Relaxed surfaces of K2CeTe3O12 (R-3m)

Miller indices refer to the conventional cell with roughly a = 7.3 Å, c = 19.3 Å. A slab's termination, or an adsorbate's site, needn't be the most stable one. Unless it was free, the lattice is the bulk crystal's, which may come from another functional.

A (11-20) slab (2 Ce, 4 K, 24 O and 6 Te atoms), relaxed in r2SCAN with the first 10 atoms held:
36
Lattice="7.647 0 0 0.7614 10.5142 0 0 0 23.5712" pbc="T T F"
O 3.403 1.23 11.418
O 5.006 9.284 11.418
O 0.654 1.476 11.49
O 7.755 9.038 11.49
Te 2.102 2.629 11.786
Te 6.306 7.886 11.786
O 3.551 3.781 12.081
O 4.858 6.733 12.081
O 0.802 4.027 12.153
O 7.607 6.487 12.153
O 5.47 7.437 6.947
K 2.872 8.077 7.585
O 8.079 6.864 7.912
Te 6.661 7.979 8.188
O 7.796 9.484 8.322
O 5.107 9.308 8.634
O 2.902 10.317 9.487
K 7.858 4.882 9.608
O 5.498 0.946 9.843
O 6.293 7.224 9.94
Te 3.91 0.006 10.044
O 1.976 3.072 10.011
Ce 7.602 0.107 10.136
Ce 4.159 5.365 13.435
Te 0.467 5.263 13.528
O 2.089 1.967 13.632
O 6.18 8.329 13.56
O 2.055 6.203 13.728
K 4.415 10.139 13.963
O 6.345 5.06 14.085
O 0.903 4.051 14.937
O 3.592 4.226 15.249
Te 2.457 2.722 15.383
O 3.875 1.607 15.659
K 6.315 2.82 15.986
O 1.266 2.18 16.624

A (11-20) slab with OH added as an adsorbate (2 Ce, 1 H, 4 K, 25 O and 6 Te atoms, net moment 0.4 μB), relaxed in r2SCAN with the first 23 atoms held:
38
Lattice="7.647 0 0 0.7614 10.5142 0 0 0 23.5712" pbc="T T F"
O 5.47 7.437 5.697
K 2.872 8.077 6.335
O 8.079 6.864 6.662
Te 6.661 7.979 6.938
O 7.796 9.484 7.072
O 5.107 9.308 7.384
O 2.902 10.317 8.237
K 7.858 4.882 8.358
O 5.498 0.946 8.593
O 6.293 7.224 8.69
Te 3.91 0.006 8.794
O 1.976 3.072 8.761
Ce 7.602 0.107 8.886
O 3.403 1.23 10.168
O 0.654 1.476 10.24
O 7.755 9.038 10.24
O 5.006 9.284 10.168
Te 2.102 2.629 10.536
Te 6.306 7.886 10.536
O 3.551 3.781 10.831
O 4.858 6.733 10.831
O 0.802 4.027 10.903
O 7.607 6.487 10.903
Te 0.802 5.384 12.237
O 2.206 6.599 12.245
Ce 4.178 5.266 12.324
O 2.054 1.888 12.365
O 6.276 8.489 12.478
K 3.702 9.72 12.554
O 2.016 4.373 13.338
O 6.921 5.262 13.258
O 5.585 7.559 13.339
H 6.278 6.864 13.501
Te 2.785 2.518 14.042
O 4.282 3.663 14.029
O 3.788 1.018 14.29
K 6.497 2.284 14.556
O 1.43 2.444 15.226

A (11-20) slab (2 Ce, 4 K, 24 O and 6 Te atoms), relaxed in r2SCAN with the first 23 atoms held:
36
Lattice="7.647 0 0 0.7614 10.5142 0 0 0 23.5712" pbc="T T F"
O 5.47 7.437 5.697
K 2.872 8.077 6.335
O 8.079 6.864 6.662
Te 6.661 7.979 6.938
O 7.796 9.484 7.072
O 5.107 9.308 7.384
O 2.902 10.317 8.237
K 7.858 4.882 8.358
O 5.498 0.946 8.593
O 6.293 7.224 8.69
Te 3.91 0.006 8.794
O 1.976 3.072 8.761
Ce 7.602 0.107 8.886
O 3.403 1.23 10.168
O 0.654 1.476 10.24
O 7.755 9.038 10.24
O 5.006 9.284 10.168
Te 2.102 2.629 10.536
Te 6.306 7.886 10.536
O 3.551 3.781 10.831
O 4.858 6.733 10.831
O 0.802 4.027 10.903
O 7.607 6.487 10.903
O 2.222 6.539 12.132
Ce 4.173 5.329 12.218
Te 0.733 5.392 12.219
O 6.17 8.328 12.31
O 2.096 1.925 12.372
K 4.079 9.831 12.649
O 6.829 5.035 13.122
O 2.04 4.439 13.318
O 4.307 3.814 13.89
Te 2.806 2.646 14.032
O 3.89 1.221 14.353
K 6.549 2.468 14.481
O 1.473 2.561 15.236

A (11-20) slab with OH added as an adsorbate (2 Ce, 1 H, 4 K, 25 O and 6 Te atoms, net moment 1 μB), relaxed in HSE06+D4 with the first 23 atoms held:
38
Lattice="7.647 0 0 0.7614 10.5142 0 0 0 23.5712" pbc="T T F"
O 5.47 7.437 5.697
K 2.872 8.077 6.335
O 8.079 6.864 6.662
Te 6.661 7.979 6.938
O 7.796 9.484 7.072
O 5.107 9.308 7.384
O 2.902 10.317 8.237
K 7.858 4.882 8.358
O 5.498 0.946 8.593
O 6.293 7.224 8.69
Te 3.91 0.006 8.794
O 1.976 3.072 8.761
Ce 7.602 0.107 8.886
O 3.403 1.23 10.168
O 0.654 1.476 10.24
O 7.755 9.038 10.24
O 5.006 9.284 10.168
Te 2.102 2.629 10.536
Te 6.306 7.886 10.536
O 3.551 3.781 10.831
O 4.858 6.733 10.831
O 0.802 4.027 10.903
O 7.607 6.487 10.903
Te 0.801 5.374 12.235
O 2.024 1.871 12.321
O 2.169 6.594 12.3
Ce 4.185 5.245 12.376
O 6.325 8.522 12.44
K 3.625 9.617 12.58
O 6.924 5.296 13.237
O 1.967 4.323 13.319
O 5.662 7.635 13.327
H 6.323 6.91 13.465
Te 2.712 2.475 14.017
O 4.208 3.574 14.086
O 3.664 0.945 14.246
K 6.389 2.107 14.555
O 1.331 2.383 15.156
